Relaxed structures: Im-3m W(100) on P212121 BaGeO3(001)

8 cells of W(100) on 3 of BaGeO3(001), with [01-1] along [100]; the film is strained by +2.8% and −4.3% in the plane and +0.9% along its normal. The learned potential PET-MAD placed the film on the substrate, for up to three pairs of terminations. DFT then relaxed up to 6 Å on each side of the interface, with the rest of the substrate held and the rest of the film rigid, and the same atoms of each slab alone.

The interface (Ba18Ge18O54W64), relaxed in r2SCAN+rVV10:
154
Lattice="4.5937 0 0 0 17.1001 0 0 0 44.8" pbc="T T F"
O 1.079 5.239 7.149
O 1.079 10.939 7.149
O 1.079 16.639 7.149
Ba 3.303 1.008 7.552
Ba 3.303 6.708 7.552
Ba 3.303 12.408 7.552
O 1.075 2.298 8.08
O 1.075 7.998 8.08
O 1.075 13.698 8.08
Ge 0.784 3.985 8.264
Ge 0.784 9.685 8.264
Ge 0.784 15.385 8.264
O 3.581 4.011 8.602
O 3.581 9.711 8.602
O 3.581 15.411 8.602
O 1.282 4.425 9.964
O 1.282 10.125 9.964
O 1.282 15.825 9.964
Ge 3.059 4.561 10.232
Ge 3.059 10.261 10.232
Ge 3.059 15.961 10.232
O 3.354 0.567 10.316
O 3.354 6.267 10.316
O 3.354 11.967 10.316
Ba 0.997 1.796 11.037
Ba 0.997 7.497 11.037
Ba 0.997 13.197 11.037
O 3.405 3.496 11.536
O 3.405 9.196 11.536
O 3.405 14.896 11.536
O 1.17 0.644 13.41
O 1.17 6.344 13.41
O 1.17 12.044 13.41
Ba 3.554 4.665 13.887
Ba 3.554 10.365 13.887
Ba 3.554 16.065 13.887
O 1.196 3.449 14.541
O 1.196 9.149 14.541
O 1.196 14.849 14.541
Ge 1.488 1.754 14.69
Ge 1.488 7.454 14.69
Ge 1.488 13.154 14.69
O 3.272 1.648 15.007
O 3.272 7.348 15.007
O 3.272 13.048 15.007
O 0.975 1.202 16.332
O 0.975 6.902 16.332
O 0.975 12.602 16.332
Ge 3.785 1.097 16.649
Ge 3.785 6.797 16.649
Ge 3.785 12.497 16.649
O 3.493 5.101 16.798
O 3.493 10.802 16.798
O 3.493 16.502 16.798
Ba 1.257 3.885 17.452
Ba 1.257 9.585 17.452
Ba 1.257 15.285 17.452
O 3.467 2.206 17.929
O 3.467 7.906 17.929
O 3.467 13.606 17.929
O 1.455 4.882 19.844
O 1.047 10.458 19.905
O 0.934 16.422 19.962
Ba 3.313 6.708 20.206
Ba 3.292 12.232 20.205
Ba 3.215 0.982 20.273
O 1.062 13.511 20.626
O 0.866 2.35 21.049
O 1.094 7.704 21.125
Ge 0.688 15.123 21.08
Ge 0.75 9.393 21.229
Ge 0.973 4.08 21.305
O 3.536 14.979 21.529
O 3.564 9.401 21.557
O 4.111 4.932 21.883
O 1.261 9.986 22.838
O 1.223 15.501 22.777
O 1.79 4.365 22.872
O 3.303 11.875 22.88
O 3.27 0.249 22.959
Ge 3.024 10.191 23.091
Ge 2.998 15.655 23.108
Ge 3.5 4.059 23.538
Ba 0.921 1.339 23.59
Ba 0.909 12.914 23.744
Ba 1.111 6.833 23.771
O 3.477 9.213 24.458
O 3.29 14.574 24.452
O 3.434 5.646 24.591
O 2.195 2.721 25.242
W 3.331 9.992 26.338
W 3.356 1.823 26.609
W 0.976 3.425 26.6
W 3.498 5.743 26.623
W 3.241 14.369 26.579
W 0.975 8.243 26.74
W 1.161 11.715 26.657
W 1.019 16.507 26.755
W 1.02 14.309 28.025
W 1.065 5.809 28.065
W 3.325 7.944 28.121
W 3.348 12.194 28.099
W 3.32 16.483 28.087
W 1.036 1.495 28.234
W 3.33 3.713 28.259
W 1.031 10.037 28.366
W 3.336 1.511 29.805
W 1.04 3.681 29.782
W 3.34 5.821 29.81
W 1.038 7.887 29.829
W 3.334 10.072 29.828
W 1.038 12.234 29.792
W 3.324 14.338 29.754
W 1.034 16.447 29.788
W 1.028 14.34 31.341
W 3.329 16.466 31.347
W 1.033 1.511 31.369
W 3.334 3.658 31.381
W 1.038 5.788 31.367
W 3.331 7.933 31.378
W 1.032 10.07 31.407
W 3.329 12.209 31.366
W 3.331 1.517 32.981
W 1.034 3.654 32.981
W 3.331 5.792 32.981
W 1.034 7.929 32.981
W 3.331 10.067 32.981
W 1.034 12.204 32.981
W 3.331 14.342 32.981
W 1.034 16.479 32.981
W 1.035 1.517 34.543
W 3.332 3.655 34.543
W 1.035 5.792 34.543
W 3.332 7.93 34.543
W 1.035 10.067 34.543
W 3.332 12.205 34.543
W 1.035 14.342 34.543
W 3.332 16.48 34.543
W 3.335 1.519 36.197
W 1.038 3.656 36.197
W 3.335 5.794 36.197
W 1.038 7.931 36.197
W 3.335 10.069 36.197
W 1.038 12.206 36.197
W 3.335 14.344 36.197
W 1.038 16.481 36.197
W 1.046 1.518 37.625
W 3.343 3.655 37.625
W 1.046 5.793 37.625
W 3.343 7.93 37.625
W 1.046 10.067 37.625
W 3.343 12.205 37.625
W 1.046 14.343 37.625
W 3.343 16.48 37.625

The strained slab of Im-3m W(100) alone (W64), relaxed in r2SCAN+rVV10:
64
Lattice="4.5937 0 0 0 17.1001 0 0 0 24" pbc="T T F"
W 3.007 1.503 6.518
W 1.274 3.636 6.518
W 3.005 5.777 6.518
W 1.273 7.914 6.518
W 3.006 10.05 6.518
W 1.274 12.191 6.518
W 3.007 14.324 6.518
W 1.275 16.463 6.518
W 0.97 1.5 8.034
W 3.31 3.639 8.034
W 0.969 5.776 8.033
W 3.309 7.913 8.034
W 0.969 10.051 8.033
W 3.31 12.188 8.034
W 0.97 14.326 8.034
W 3.311 16.463 8.033
W 3.284 1.501 9.636
W 0.995 3.638 9.636
W 3.284 5.776 9.636
W 0.995 7.913 9.636
W 3.284 10.051 9.636
W 0.995 12.188 9.636
W 3.284 14.326 9.636
W 0.996 16.463 9.636
W 0.993 1.501 11.222
W 3.285 3.638 11.222
W 0.993 5.776 11.222
W 3.285 7.913 11.222
W 0.993 10.051 11.222
W 3.285 12.188 11.222
W 0.993 14.326 11.222
W 3.285 16.463 11.222
W 3.287 1.501 12.827
W 0.991 3.638 12.827
W 3.287 5.776 12.827
W 0.991 7.913 12.827
W 3.287 10.051 12.827
W 0.991 12.188 12.827
W 3.287 14.326 12.827
W 0.991 16.463 12.827
W 0.991 1.502 14.39
W 3.288 3.639 14.39
W 0.991 5.777 14.39
W 3.288 7.914 14.39
W 0.991 10.052 14.39
W 3.288 12.189 14.39
W 0.991 14.327 14.39
W 3.288 16.464 14.39
W 3.291 1.503 16.044
W 0.994 3.64 16.044
W 3.291 5.778 16.044
W 0.994 7.915 16.044
W 3.291 10.053 16.044
W 0.994 12.19 16.044
W 3.291 14.328 16.044
W 0.994 16.465 16.044
W 1.002 1.502 17.471
W 3.299 3.639 17.471
W 1.002 5.777 17.471
W 3.299 7.914 17.471
W 1.002 10.052 17.471
W 3.299 12.189 17.471
W 1.002 14.327 17.471
W 3.299 16.464 17.471
